Relaxed crystal structures

Pb2SnCl6 (P-62m), relaxed in r2SCAN+rVV10:
{"group": "P-62m", "cell": {"a": 7.703, "c": 4.31}, "sites": [["Pb", "2c", "1/3", "2/3", 0], ["Sn", "1b", 0, 0, 0.5], ["Cl", "3f", 0.2543, 0, 0], ["Cl", "3g", 0.5911, 0, 0.5]]}

SrPb2Cl6 (P-62m), relaxed in r2SCAN+rVV10:
{"group": "P-62m", "cell": {"a": 7.695, "c": 4.386}, "sites": [["Pb", "2c", "1/3", "2/3", 0], ["Sr", "1b", 0, 0, 0.5], ["Cl", "3f", 0.2565, 0, 0], ["Cl", "3g", 0.5929, 0, 0.5]]}

Sr2SnCl6 (P-62m), relaxed in r2SCAN+rVV10:
{"group": "P-62m", "cell": {"a": 7.689, "c": 4.33}, "sites": [["Sr", "2c", "1/3", "2/3", 0], ["Sn", "1b", 0, 0, 0.5], ["Cl", "3f", 0.2542, 0, 0], ["Cl", "3g", 0.5891, 0, 0.5]]}

SrSn2Cl6 (P-62m), relaxed in r2SCAN+rVV10:
{"group": "P-62m", "cell": {"a": 7.612, "c": 4.376}, "sites": [["Sn", "2c", "1/3", "2/3", 0], ["Sr", "1b", 0, 0, 0.5], ["Cl", "3f", 0.2595, 0, 0], ["Cl", "3g", 0.5926, 0, 0.5]]}

SnGe2Cl6 (P-31m), relaxed in r2SCAN+rVV10:
{"group": "P-31m", "cell": {"a": 6.889, "c": 5.89}, "sites": [["Sn", "1a", 0, 0, 0], ["Ge", "2c", "1/3", "2/3", 0], ["Cl", "6k", 0.3515, 0, 0.253]]}

CaSn2Cl6 (P-31m), relaxed in r2SCAN:
{"group": "P-31m", "cell": {"a": 7.298, "c": 6.004}, "sites": [["Ca", "1a", 0, 0, 0], ["Sn", "2c", "1/3", "2/3", 0], ["Cl", "6k", 0.3216, 0, 0.2399]]}

Mg2SnCl6 (P-31m), relaxed in r2SCAN+rVV10:
{"group": "P-31m", "cell": {"a": 6.615, "c": 5.924}, "sites": [["Sn", "1a", 0, 0, 0], ["Mg", "2c", "1/3", "2/3", 0], ["Cl", "6k", 0.369, 0, 0.2379]]}
